Relaxed crystal structures

Ag2CuSbS4 (I-4), relaxed in r2SCAN+rVV10:
{"group": "I-4", "cell": {"a": 5.74, "c": 10.719}, "sites": [["Ag", "2a", 0, 0, 0], ["Ag", "2c", 0, 0.5, 0.25], ["Cu", "2b", 0, 0, 0.5], ["Sb", "2d", 0, 0.5, 0.75], ["S", "8g", 0.2191, 0.2424, 0.6191]]}
